Relaxed structures from a DFT study of W at the Σ5 (310)[001] symmetric tilt grain boundary in fcc Cu

They can include metastable forms and reference structures, such as a clean host or a free molecule. Learned potentials proposed many of the starting structures, and made any amorphous part.

A periodic cell (Cu160W), relaxed in r2SCAN with the first 24 atoms held:
161
Lattice="7.1513 5.6536 0 -7.1513 5.6536 0 0 0 23.2678" pbc="T T T"
Cu 0.894 0.896 0
Cu -4.469 4.713 0
Cu -0.894 4.713 0
Cu 2.682 4.714 0
Cu -2.682 6.549 0
Cu 0.894 6.549 0
Cu 4.47 6.549 0
Cu -0.894 10.367 0
Cu -2.681 3.13 1.147
Cu 0.894 3.131 1.147
Cu -2.682 8.784 1.147
Cu 0.894 8.784 1.147
Cu -0.894 1.404 1.563
Cu -4.469 7.059 1.563
Cu -0.894 7.058 1.563
Cu 2.682 7.058 1.563
Cu -0.894 1.404 21.704
Cu -4.469 7.059 21.704
Cu -0.894 7.058 21.704
Cu 2.682 7.058 21.704
Cu -2.681 3.13 22.12
Cu 0.894 3.131 22.12
Cu -2.682 8.784 22.12
Cu 0.894 8.784 22.12
Cu -6.257 5.36 2.085
Cu -2.683 5.359 2.085
Cu 0.894 5.361 2.087
Cu 4.47 5.358 2.093
Cu -4.47 3.705 2.682
Cu -0.892 3.706 2.682
Cu 2.682 3.702 2.695
Cu -0.893 9.356 2.694
Cu 0.9 1.961 3.279
Cu -2.681 7.612 3.279
Cu 0.888 7.615 3.28
Cu 4.469 7.616 3.262
Cu -4.465 5.94 3.814
Cu -0.898 5.94 3.813
Cu 2.675 5.939 3.809
Cu 6.268 5.939 3.807
Cu -2.681 4.248 4.362
Cu 4.471 4.246 4.372
Cu 0.887 4.254 4.363
Cu 0.904 9.908 4.362
Cu -0.895 2.556 4.931
Cu 2.687 8.209 4.933
Cu 2.691 2.552 4.956
Cu -0.899 8.206 4.955
Cu 0.909 0.856 5.517
Cu -2.681 6.508 5.525
Cu 0.881 6.509 5.516
Cu 4.471 6.508 5.469
Cu -4.441 4.82 6.07
Cu -0.918 4.82 6.07
Cu 2.674 4.817 6.053
Cu -0.88 10.47 6.052
Cu -2.68 3.111 6.628
Cu 0.885 3.132 6.599
Cu 0.906 8.786 6.599
Cu -2.68 8.784 6.651
Cu -0.912 1.422 7.171
Cu -4.432 7.087 7.23
Cu -0.926 7.088 7.229
Cu 2.707 7.074 7.17
Cu -6.212 5.379 7.738
Cu 0.854 5.378 7.737
Cu 4.474 5.415 7.686
Cu -2.679 5.399 7.818
Cu -4.418 3.694 8.316
Cu -0.938 3.693 8.317
Cu 2.669 3.725 8.315
Cu -0.875 9.378 8.316
Cu 0.864 1.976 8.764
Cu 0.931 7.628 8.76
Cu 4.472 7.571 8.959
Cu -2.678 7.707 8.978
Cu -4.412 5.967 9.549
Cu -0.942 5.966 9.545
Cu 2.591 5.982 9.454
Cu 6.354 5.982 9.453
Cu 4.472 4.555 9.889
Cu 0.836 4.317 9.97
Cu 0.961 9.97 9.968
Cu -2.678 4.183 10.111
Cu -0.805 2.491 10.476
Cu 2.351 2.5 10.466
Cu -0.551 8.15 10.465
Cu 2.596 8.143 10.475
Cu -2.675 8.453 11.365
Cu -4.518 4.655 11.645
Cu -0.836 4.659 11.644
Cu 2.669 4.724 11.569
Cu -0.869 10.375 11.564
Cu 0.88 0.842 11.73
Cu 0.919 6.493 11.726
Cu 4.477 6.591 11.686
Cu -2.68 6.214 11.869
Cu -0.844 2.464 12.794
Cu 2.608 2.452 12.819
Cu -0.811 8.1 12.817
Cu 2.644 8.114 12.793
Cu -2.677 4.118 13.219
Cu 0.908 4.195 13.242
Cu 0.889 9.845 13.239
W 4.473 4.309 13.295
Cu -4.479 5.868 13.769
Cu -0.88 5.865 13.773
Cu 2.592 5.922 13.771
Cu 6.357 5.922 13.763
Cu 4.476 7.504 14.326
Cu -2.678 7.559 14.344
Cu 0.913 1.926 14.422
Cu 0.884 7.58 14.425
Cu -4.458 3.625 14.954
Cu -0.897 3.626 14.955
Cu 2.664 3.66 15.008
Cu -0.873 9.314 15.003
Cu -6.233 5.321 15.517
Cu -2.679 5.307 15.477
Cu 0.872 5.324 15.521
Cu 4.471 5.371 15.581
Cu -0.885 1.368 16.072
Cu -4.452 7.015 16.056
Cu -0.905 7.017 16.058
Cu 2.679 7.022 16.075
Cu -2.678 3.05 16.625
Cu -2.678 8.73 16.637
Cu 0.881 3.068 16.665
Cu 0.911 8.722 16.665
Cu -4.455 4.768 17.2
Cu -0.906 4.768 17.201
Cu 2.671 4.779 17.23
Cu -0.88 10.432 17.229
Cu -2.68 6.463 17.747
Cu 0.908 0.812 17.758
Cu 0.884 6.467 17.761
Cu 4.473 6.475 17.795
Cu -0.901 2.512 18.329
Cu 2.688 2.515 18.317
Cu -0.897 8.17 18.318
Cu 2.692 8.167 18.328
Cu -2.681 4.216 18.895
Cu 0.887 4.219 18.903
Cu 4.471 4.22 18.902
Cu 0.903 9.873 18.905
Cu -4.464 5.913 19.457
Cu -0.898 5.915 19.457
Cu 2.675 5.916 19.462
Cu 6.266 5.916 19.462
Cu 0.899 1.942 19.99
Cu -2.682 7.593 19.988
Cu 0.892 7.596 19.992
Cu 4.469 7.596 20.011
Cu -4.468 3.688 20.575
Cu -0.896 3.686 20.574
Cu 2.681 3.687 20.574
Cu -0.893 9.342 20.575
Cu -6.253 5.351 21.18
Cu -2.68 5.351 21.18
Cu 0.892 5.352 21.179
Cu 4.471 5.353 21.177

A periodic cell (Cu159W), relaxed in r2SCAN with the first 24 atoms held:
160
Lattice="7.1513 5.6536 0 -7.1513 5.6536 0 0 0 23.2678" pbc="T T T"
Cu 0.894 0.896 0
Cu -4.469 4.713 0
Cu -0.894 4.713 0
Cu 2.682 4.714 0
Cu -2.682 6.549 0
Cu 0.894 6.549 0
Cu 4.47 6.549 0
Cu -0.894 10.367 0
Cu -2.681 3.13 1.147
Cu 0.894 3.131 1.147
Cu -2.682 8.784 1.147
Cu 0.894 8.784 1.147
Cu -0.894 1.404 1.563
Cu -4.469 7.059 1.563
Cu -0.894 7.058 1.563
Cu 2.682 7.058 1.563
Cu -0.894 1.404 21.704
Cu -4.469 7.059 21.704
Cu -0.894 7.058 21.704
Cu 2.682 7.058 21.704
Cu -2.681 3.13 22.12
Cu 0.894 3.131 22.12
Cu -2.682 8.784 22.12
Cu 0.894 8.784 22.12
Cu -6.256 5.355 2.092
Cu -2.682 5.358 2.097
Cu 0.896 5.358 2.096
Cu 4.47 5.355 2.094
Cu -4.468 3.698 2.699
Cu -0.893 3.701 2.693
Cu 2.682 3.697 2.7
Cu -0.893 9.349 2.702
Cu 0.898 1.954 3.279
Cu -2.679 7.611 3.287
Cu 0.893 7.611 3.286
Cu 4.468 7.607 3.279
Cu -4.466 5.933 3.821
Cu -0.893 5.933 3.822
Cu 2.681 5.932 3.821
Cu 6.26 5.932 3.818
Cu -2.679 4.24 4.38
Cu 0.894 4.24 4.381
Cu 4.472 4.243 4.382
Cu 0.896 9.896 4.38
Cu -0.891 2.544 4.941
Cu 2.687 2.543 4.96
Cu -0.891 8.196 4.966
Cu 2.682 8.197 4.958
Cu 0.899 0.846 5.518
Cu -2.676 6.496 5.528
Cu 0.892 6.497 5.528
Cu 4.469 6.499 5.518
Cu -4.462 4.808 6.077
Cu -0.889 4.806 6.084
Cu 2.68 4.807 6.076
Cu -0.889 10.463 6.077
Cu -2.671 3.106 6.636
Cu 0.889 3.106 6.637
Cu -2.678 8.765 6.648
Cu 0.895 8.766 6.647
Cu -0.889 1.418 7.198
Cu -4.462 7.064 7.222
Cu -0.889 7.063 7.233
Cu 2.68 7.066 7.22
Cu -6.241 5.383 7.765
Cu -2.673 5.368 7.79
Cu 0.896 5.367 7.792
Cu 4.46 5.385 7.762
Cu -4.445 3.691 8.314
Cu -0.889 3.676 8.332
Cu 2.664 3.689 8.313
Cu -0.888 9.353 8.333
Cu 0.909 1.965 8.91
Cu -2.678 7.601 8.905
Cu 0.901 7.603 8.906
Cu 4.462 7.619 8.905
Cu -0.887 5.912 9.505
Cu -4.444 5.953 9.518
Cu 2.666 5.953 9.519
Cu 6.261 5.979 9.462
Cu 4.44 4.254 9.982
Cu 0.931 9.911 9.994
Cu -2.68 4.246 10.074
Cu 0.903 4.242 10.079
Cu -0.893 2.506 10.486
Cu 2.703 2.526 10.481
Cu -0.887 8.128 10.471
Cu 2.673 8.181 10.48
Cu 0.935 0.948 11.629
Cu -4.49 4.757 11.631
Cu -0.891 4.757 11.632
Cu 2.724 4.755 11.633
Cu -2.688 6.575 11.635
Cu 0.911 6.569 11.634
Cu 4.433 6.617 11.649
W -0.903 10.387 11.634
Cu -0.886 2.511 12.784
Cu 2.697 2.528 12.788
Cu -0.893 8.133 12.796
Cu 2.669 8.187 12.788
Cu -2.68 4.247 13.193
Cu 0.904 4.246 13.187
Cu 4.437 4.253 13.287
Cu 0.927 9.917 13.269
Cu -4.45 5.954 13.747
Cu 2.663 5.956 13.746
Cu -0.887 5.914 13.758
Cu 6.255 5.983 13.808
Cu 0.908 1.967 14.362
Cu -2.68 7.599 14.359
Cu 0.899 7.607 14.36
Cu 4.462 7.625 14.361
Cu -0.889 3.679 14.937
Cu -0.89 9.355 14.933
Cu -4.448 3.694 14.953
Cu 2.661 3.691 14.956
Cu -6.243 5.385 15.502
Cu -2.676 5.369 15.475
Cu 0.894 5.37 15.474
Cu 4.457 5.386 15.505
Cu -4.461 7.065 16.046
Cu -0.891 7.065 16.033
Cu 2.679 7.069 16.046
Cu -0.892 1.42 16.07
Cu -2.673 3.109 16.63
Cu 0.888 3.109 16.633
Cu -2.678 8.767 16.618
Cu 0.894 8.769 16.619
Cu -4.462 4.809 17.192
Cu -0.892 4.809 17.185
Cu 2.679 4.81 17.192
Cu -0.893 10.464 17.19
Cu 0.899 0.846 17.747
Cu -2.676 6.499 17.738
Cu 0.893 6.499 17.738
Cu 4.469 6.5 17.748
Cu -0.894 2.547 18.328
Cu 2.686 2.545 18.308
Cu -0.893 8.196 18.3
Cu 2.682 8.198 18.309
Cu -2.679 4.243 18.887
Cu 0.894 4.243 18.888
Cu 4.471 4.242 18.886
Cu 0.894 9.897 18.885
Cu -4.467 5.933 19.446
Cu -0.892 5.935 19.445
Cu 2.681 5.933 19.446
Cu 6.258 5.932 19.449
Cu 0.897 1.956 19.987
Cu -2.679 7.611 19.981
Cu 0.894 7.611 19.981
Cu 4.469 7.609 19.987
Cu -4.469 3.697 20.568
Cu -0.894 3.704 20.576
Cu 2.681 3.698 20.57
Cu -0.894 9.348 20.565
Cu -6.257 5.357 21.172
Cu -2.682 5.36 21.171
Cu 0.896 5.359 21.171
Cu 4.471 5.357 21.173

A slab (Cu159W), relaxed in r2SCAN with the first 24 atoms held:
160
Lattice="7.1513 5.6536 0 -7.1513 5.6536 0 0 0 35.08" pbc="T T F"
Cu -0.896 1.426 16.55
Cu -4.472 7.081 16.55
Cu -0.896 7.08 16.55
Cu 2.679 7.08 16.55
Cu -2.684 3.153 16.962
Cu 0.891 3.153 16.962
Cu -2.684 8.807 16.962
Cu 0.891 8.807 16.962
Cu 0.891 0.918 18.105
Cu -4.472 4.739 18.09
Cu -0.896 4.739 18.09
Cu 2.679 4.74 18.09
Cu -2.684 6.572 18.105
Cu 0.891 6.572 18.105
Cu 4.467 6.572 18.105
Cu -0.896 10.393 18.09
Cu -2.684 3.146 19.253
Cu 0.891 3.147 19.253
Cu -2.684 8.8 19.253
Cu 0.891 8.8 19.253
Cu -0.896 1.416 19.671
Cu -4.472 7.071 19.671
Cu -0.896 7.07 19.671
Cu 2.679 7.07 19.671
Cu -4.465 4.874 6.495
Cu -0.889 4.873 6.496
Cu 2.687 4.874 6.496
Cu -0.889 10.529 6.497
Cu 0.899 0.874 7
Cu -2.677 6.527 7
Cu 0.899 6.527 7
Cu 4.474 6.527 7
Cu -0.889 2.56 7.477
Cu 2.687 2.561 7.476
Cu -0.889 8.214 7.476
Cu 2.686 8.214 7.476
Cu -2.677 4.226 8.011
Cu 0.899 4.226 8.011
Cu 4.474 4.227 8.011
Cu 0.899 9.881 8.011
Cu -4.465 5.981 8.635
Cu -0.89 5.981 8.634
Cu 2.686 5.981 8.635
Cu 6.261 5.981 8.635
Cu 0.898 2.028 9.193
Cu -2.678 7.682 9.192
Cu 0.897 7.681 9.192
Cu 4.473 7.681 9.193
Cu -4.467 3.71 9.75
Cu -0.891 3.71 9.75
Cu 2.684 3.71 9.75
Cu -0.891 9.363 9.749
Cu -6.254 5.393 10.311
Cu -2.679 5.393 10.311
Cu 0.896 5.393 10.311
Cu 4.472 5.392 10.311
Cu -0.891 1.437 10.882
Cu -4.466 7.09 10.883
Cu -0.891 7.089 10.883
Cu 2.684 7.09 10.883
Cu -2.68 3.133 11.454
Cu 0.896 3.133 11.454
Cu -2.679 8.786 11.453
Cu 0.896 8.786 11.453
Cu -4.468 4.827 12.017
Cu -0.892 4.826 12.018
Cu 2.684 4.827 12.017
Cu -0.891 10.482 12.015
Cu 0.896 0.864 12.576
Cu -2.68 6.516 12.578
Cu 0.896 6.516 12.577
Cu 4.471 6.517 12.576
Cu -0.893 2.562 13.143
Cu 2.683 2.563 13.144
Cu -0.893 8.217 13.144
Cu 2.682 8.217 13.144
Cu -2.683 4.262 13.72
Cu 0.895 4.262 13.719
Cu 4.47 4.262 13.718
Cu 0.893 9.916 13.717
Cu -4.472 5.955 14.284
Cu -0.895 5.955 14.283
Cu 2.682 5.955 14.284
Cu 6.256 5.955 14.282
Cu 0.893 1.978 14.823
Cu -2.683 7.631 14.823
Cu 0.893 7.631 14.823
Cu 4.468 7.631 14.823
Cu -4.473 3.717 15.404
Cu -0.896 3.717 15.401
Cu 2.681 3.718 15.404
Cu -0.896 9.371 15.404
Cu -6.26 5.379 16.005
Cu -2.683 5.379 16.005
Cu 0.892 5.379 16.005
Cu 4.469 5.379 16.005
Cu -6.258 5.373 20.203
Cu -2.684 5.374 20.2
Cu 0.891 5.374 20.2
Cu 4.464 5.373 20.203
Cu -4.471 3.713 20.802
Cu -0.896 3.714 20.806
Cu 2.679 3.711 20.804
Cu -0.896 9.365 20.805
Cu 0.886 1.969 21.392
Cu -2.681 7.624 21.396
Cu 0.891 7.625 21.398
Cu 4.472 7.624 21.392
Cu -4.469 5.947 21.932
Cu -0.894 5.944 21.939
Cu 2.679 5.947 21.932
Cu 6.255 5.947 21.925
Cu -2.684 4.258 22.491
Cu 0.895 4.256 22.49
Cu 4.465 4.258 22.488
Cu 0.897 9.913 22.487
Cu -0.895 2.552 23.071
Cu 2.675 2.559 23.062
Cu -0.894 8.215 23.076
Cu 2.689 8.213 23.061
Cu 0.9 0.868 23.643
Cu -2.687 6.51 23.641
Cu 0.898 6.51 23.641
Cu 4.462 6.521 23.643
Cu -4.469 4.825 24.202
Cu -0.894 4.808 24.199
Cu 2.678 4.825 24.2
Cu -0.894 10.496 24.183
Cu -2.684 3.132 24.772
Cu 0.895 3.131 24.772
Cu -2.694 8.784 24.763
Cu 0.905 8.783 24.762
Cu -4.466 7.111 25.344
Cu -0.892 7.069 25.338
Cu 2.679 7.111 25.344
Cu -0.895 1.446 25.355
Cu -6.243 5.431 25.912
Cu -2.695 5.415 25.901
Cu 0.905 5.414 25.901
Cu 4.454 5.43 25.912
Cu -4.476 3.718 26.467
Cu -0.893 3.732 26.456
Cu 2.689 3.716 26.468
W -0.893 9.361 26.533
Cu 0.88 1.982 27.083
Cu -2.701 7.6 27.122
Cu 0.919 7.6 27.122
Cu 4.483 7.638 27.081
Cu -4.489 5.953 27.621
Cu -0.892 5.958 27.619
Cu 2.703 5.952 27.623
Cu 6.254 5.988 27.683
Cu -2.692 4.287 28.095
Cu 0.907 4.285 28.095
Cu 4.441 4.27 28.192
Cu 0.923 9.928 28.192
Cu 2.64 2.6 28.613
Cu -0.895 2.678 28.619
Cu 2.725 8.258 28.613
Cu -0.891 8.254 28.718

A slab (Cu159W), relaxed in r2SCAN with the first 24 atoms held:
160
Lattice="7.1513 5.6536 0 -7.1513 5.6536 0 0 0 35.08" pbc="T T F"
Cu -0.896 1.426 16.55
Cu -4.472 7.081 16.55
Cu -0.896 7.08 16.55
Cu 2.679 7.08 16.55
Cu -2.684 3.153 16.962
Cu 0.891 3.153 16.962
Cu -2.684 8.807 16.962
Cu 0.891 8.807 16.962
Cu 0.891 0.918 18.105
Cu -4.472 4.739 18.09
Cu -0.896 4.739 18.09
Cu 2.679 4.74 18.09
Cu -2.684 6.572 18.105
Cu 0.891 6.572 18.105
Cu 4.467 6.572 18.105
Cu -0.896 10.393 18.09
Cu -2.684 3.146 19.253
Cu 0.891 3.147 19.253
Cu -2.684 8.8 19.253
Cu 0.891 8.8 19.253
Cu -0.896 1.416 19.671
Cu -4.472 7.071 19.671
Cu -0.896 7.07 19.671
Cu 2.679 7.07 19.671
Cu -4.466 4.875 6.496
Cu -0.891 4.875 6.496
Cu 2.685 4.874 6.497
Cu -0.89 10.528 6.497
Cu 0.897 0.874 7
Cu -2.678 6.528 7
Cu 0.897 6.527 7
Cu 4.473 6.527 7
Cu -0.891 2.561 7.476
Cu 2.685 2.561 7.477
Cu -0.891 8.214 7.477
Cu 2.685 8.214 7.476
Cu -2.678 4.227 8.011
Cu 0.897 4.227 8.012
Cu 4.473 4.227 8.012
Cu 0.897 9.881 8.012
Cu -4.467 5.982 8.635
Cu -0.891 5.982 8.635
Cu 2.684 5.982 8.636
Cu 6.26 5.982 8.635
Cu 0.896 2.028 9.192
Cu -2.68 7.681 9.194
Cu 0.896 7.682 9.193
Cu 4.472 7.682 9.192
Cu -4.468 3.71 9.749
Cu -0.893 3.71 9.749
Cu 2.683 3.71 9.75
Cu -0.892 9.364 9.75
Cu -6.256 5.393 10.312
Cu -2.681 5.393 10.312
Cu 0.895 5.393 10.312
Cu 4.471 5.393 10.312
Cu -0.893 1.437 10.884
Cu -4.468 7.09 10.884
Cu -0.893 7.09 10.884
Cu 2.683 7.091 10.884
Cu -2.681 3.132 11.453
Cu 0.894 3.132 11.454
Cu -2.681 8.787 11.454
Cu 0.895 8.786 11.453
Cu -4.468 4.827 12.016
Cu -0.893 4.827 12.016
Cu 2.682 4.828 12.018
Cu -0.893 10.481 12.018
Cu 0.894 0.862 12.578
Cu -2.682 6.517 12.577
Cu 0.894 6.516 12.578
Cu 4.47 6.516 12.579
Cu -0.894 2.563 13.145
Cu 2.682 2.563 13.145
Cu -0.894 8.216 13.144
Cu 2.682 8.216 13.145
Cu -2.683 4.262 13.718
Cu 0.892 4.261 13.718
Cu 4.468 4.261 13.719
Cu 0.893 9.915 13.719
Cu -4.471 5.955 14.284
Cu -0.896 5.954 14.284
Cu 2.679 5.955 14.285
Cu 6.256 5.955 14.285
Cu 0.892 1.977 14.824
Cu -2.684 7.63 14.825
Cu 0.891 7.631 14.823
Cu 4.467 7.631 14.825
Cu -4.472 3.718 15.404
Cu -0.897 3.718 15.405
Cu 2.678 3.718 15.404
Cu -0.896 9.371 15.403
Cu -6.26 5.379 16.005
Cu -2.684 5.379 16.006
Cu 0.891 5.379 16.006
Cu 4.467 5.379 16.005
Cu -6.261 5.372 20.203
Cu -2.684 5.376 20.206
Cu 0.893 5.371 20.203
Cu 4.468 5.371 20.203
Cu -4.467 3.714 20.799
Cu -0.901 3.713 20.8
Cu 2.682 3.711 20.808
Cu -0.898 9.364 20.811
Cu 0.895 1.97 21.392
Cu -2.682 7.62 21.398
Cu 0.889 7.623 21.392
Cu 4.468 7.627 21.383
Cu -4.471 5.945 21.938
Cu -0.892 5.942 21.937
Cu 2.68 5.948 21.928
Cu 6.258 5.948 21.928
Cu 4.469 4.25 22.498
Cu -2.682 4.251 22.495
Cu 0.889 4.251 22.485
Cu 0.9 9.906 22.485
Cu -0.888 2.57 23.066
Cu 2.682 2.553 23.074
Cu -0.893 8.207 23.075
Cu 2.675 8.224 23.064
Cu 0.895 0.861 23.64
Cu -2.68 6.5 23.642
Cu 0.892 6.513 23.64
Cu 4.468 6.533 23.62
Cu -4.475 4.823 24.209
Cu -0.887 4.822 24.209
Cu 2.675 4.827 24.191
Cu -0.888 10.48 24.19
Cu -2.681 3.13 24.78
Cu 0.907 3.137 24.77
Cu -2.682 8.75 24.787
Cu 0.882 8.791 24.77
Cu -0.872 1.472 25.342
Cu 2.661 7.126 25.343
Cu -4.48 7.085 25.353
Cu -0.882 7.084 25.352
Cu -6.275 5.41 25.915
Cu -2.681 5.415 25.903
Cu 0.911 5.41 25.915
W 4.472 5.426 25.96
Cu -4.473 3.73 26.461
Cu -0.888 3.729 26.462
Cu 2.666 3.684 26.485
Cu -0.875 9.336 26.485
Cu 0.869 1.954 27.087
Cu -2.679 7.58 27.119
Cu 0.923 7.607 27.087
Cu 4.47 7.669 27.14
Cu -4.499 5.938 27.63
Cu -0.862 5.937 27.631
Cu 2.683 5.961 27.7
Cu 6.259 5.963 27.7
Cu 0.909 4.248 28.114
Cu -2.681 4.321 28.117
Cu 0.883 9.902 28.113
Cu 4.471 4.196 28.181
Cu 2.651 2.543 28.62
Cu -0.88 2.663 28.625
Cu -0.86 8.196 28.62
Cu 2.671 8.315 28.624

A slab (Cu159W), relaxed in r2SCAN with the first 24 atoms held:
160
Lattice="7.1513 5.6536 0 -7.1513 5.6536 0 0 0 35.08" pbc="T T F"
Cu -0.896 1.426 16.55
Cu -4.472 7.081 16.55
Cu -0.896 7.08 16.55
Cu 2.679 7.08 16.55
Cu -2.684 3.153 16.962
Cu 0.891 3.153 16.962
Cu -2.684 8.807 16.962
Cu 0.891 8.807 16.962
Cu 0.891 0.918 18.105
Cu -4.472 4.739 18.09
Cu -0.896 4.739 18.09
Cu 2.679 4.74 18.09
Cu -2.684 6.572 18.105
Cu 0.891 6.572 18.105
Cu 4.467 6.572 18.105
Cu -0.896 10.393 18.09
Cu -2.684 3.146 19.253
Cu 0.891 3.147 19.253
Cu -2.684 8.8 19.253
Cu 0.891 8.8 19.253
Cu -0.896 1.416 19.671
Cu -4.472 7.071 19.671
Cu -0.896 7.07 19.671
Cu 2.679 7.07 19.671
Cu -4.465 4.874 6.497
Cu -0.889 4.873 6.496
Cu 2.685 4.873 6.496
Cu -0.889 10.527 6.496
Cu 0.899 0.873 7
Cu -2.677 6.527 7.002
Cu 0.898 6.527 7
Cu 4.474 6.527 7
Cu -0.889 2.56 7.476
Cu 2.686 2.56 7.477
Cu -0.89 8.214 7.477
Cu 2.686 8.214 7.477
Cu -2.677 4.226 8.012
Cu 0.898 4.227 8.011
Cu 4.474 4.227 8.012
Cu 0.898 9.88 8.011
Cu -4.466 5.981 8.636
Cu -0.89 5.981 8.636
Cu 2.685 5.981 8.635
Cu 6.261 5.981 8.635
Cu 0.897 2.027 9.193
Cu -2.679 7.682 9.194
Cu 0.897 7.681 9.193
Cu 4.473 7.681 9.192
Cu -4.468 3.709 9.75
Cu 2.684 3.71 9.749
Cu -0.891 9.364 9.749
Cu -0.891 3.709 9.75
Cu -6.256 5.392 10.312
Cu -2.68 5.392 10.312
Cu 0.896 5.392 10.311
Cu 4.472 5.393 10.312
Cu -0.892 1.436 10.883
Cu -4.467 7.09 10.884
Cu -0.892 7.09 10.884
Cu 2.684 7.089 10.883
Cu -2.68 3.132 11.452
Cu 0.896 3.132 11.454
Cu -2.68 8.787 11.454
Cu 0.895 8.786 11.454
Cu -4.468 4.827 12.017
Cu -0.892 4.827 12.017
Cu 2.684 4.826 12.018
Cu -0.892 10.48 12.018
Cu 0.895 0.862 12.578
Cu -2.681 6.516 12.578
Cu 0.895 6.515 12.578
Cu 4.471 6.516 12.579
Cu -0.894 2.562 13.143
Cu 2.682 2.561 13.146
Cu -0.893 8.215 13.145
Cu 2.682 8.216 13.143
Cu -2.683 4.261 13.718
Cu 0.893 4.261 13.718
Cu 4.469 4.261 13.721
Cu 0.893 9.914 13.718
Cu -4.471 5.954 14.286
Cu -0.896 5.953 14.285
Cu 2.68 5.954 14.286
Cu 6.256 5.954 14.286
Cu 0.892 1.977 14.824
Cu -2.683 7.631 14.825
Cu 0.892 7.63 14.824
Cu 4.468 7.631 14.825
Cu -4.472 3.716 15.403
Cu -0.896 3.716 15.403
Cu 2.679 3.718 15.404
Cu -0.895 9.371 15.404
Cu -6.258 5.379 16.005
Cu -2.684 5.379 16.006
Cu 0.891 5.378 16.005
Cu 4.468 5.378 16.008
Cu -6.26 5.372 20.2
Cu -2.685 5.371 20.202
Cu 0.892 5.373 20.2
Cu 4.467 5.371 20.191
Cu -4.472 3.712 20.804
Cu -0.897 3.713 20.803
Cu 2.679 3.711 20.805
Cu -0.895 9.364 20.806
Cu 0.891 1.967 21.392
Cu -2.683 7.62 21.391
Cu 0.894 7.622 21.392
Cu 4.468 7.625 21.396
Cu -4.47 5.945 21.934
Cu -0.895 5.945 21.935
Cu 2.689 5.944 21.926
Cu 6.248 5.943 21.927
Cu 4.469 4.249 22.485
Cu -2.682 4.253 22.496
Cu 0.894 4.256 22.488
Cu 0.892 9.909 22.489
Cu -0.893 2.558 23.069
Cu 2.678 2.561 23.064
Cu -0.892 8.215 23.066
Cu 2.682 8.212 23.069
Cu 0.883 0.855 23.627
Cu -2.682 6.512 23.638
Cu 0.905 6.509 23.627
Cu 4.469 6.502 23.639
Cu -4.476 4.814 24.197
Cu -0.887 4.816 24.197
Cu 2.682 4.826 24.196
Cu -0.894 10.479 24.196
Cu -2.682 3.108 24.765
Cu 0.892 3.128 24.768
Cu -2.682 8.792 24.771
Cu 0.894 8.78 24.77
Cu -0.893 1.44 25.338
Cu -4.485 7.091 25.321
Cu -0.879 7.09 25.322
Cu 2.682 7.095 25.338
Cu -6.257 5.419 25.894
Cu -2.681 5.374 25.881
Cu 0.895 5.42 25.895
Cu 4.47 5.415 25.923
Cu -4.479 3.711 26.454
Cu -0.883 3.711 26.454
Cu 2.671 3.727 26.468
Cu -0.88 9.382 26.468
Cu 0.897 1.965 27.096
W -2.678 7.611 27.119
Cu 0.893 7.619 27.095
Cu 4.471 7.635 27.079
Cu -4.514 5.933 27.648
Cu 2.683 5.967 27.616
Cu 6.258 5.967 27.614
Cu -0.846 5.93 27.652
Cu -2.682 4.319 28.103
Cu 0.919 4.256 28.095
Cu 0.873 9.912 28.095
Cu 4.471 4.277 28.169
Cu -0.904 2.632 28.6
Cu 2.693 8.285 28.6
Cu 2.666 2.574 28.702
Cu -0.874 8.226 28.704
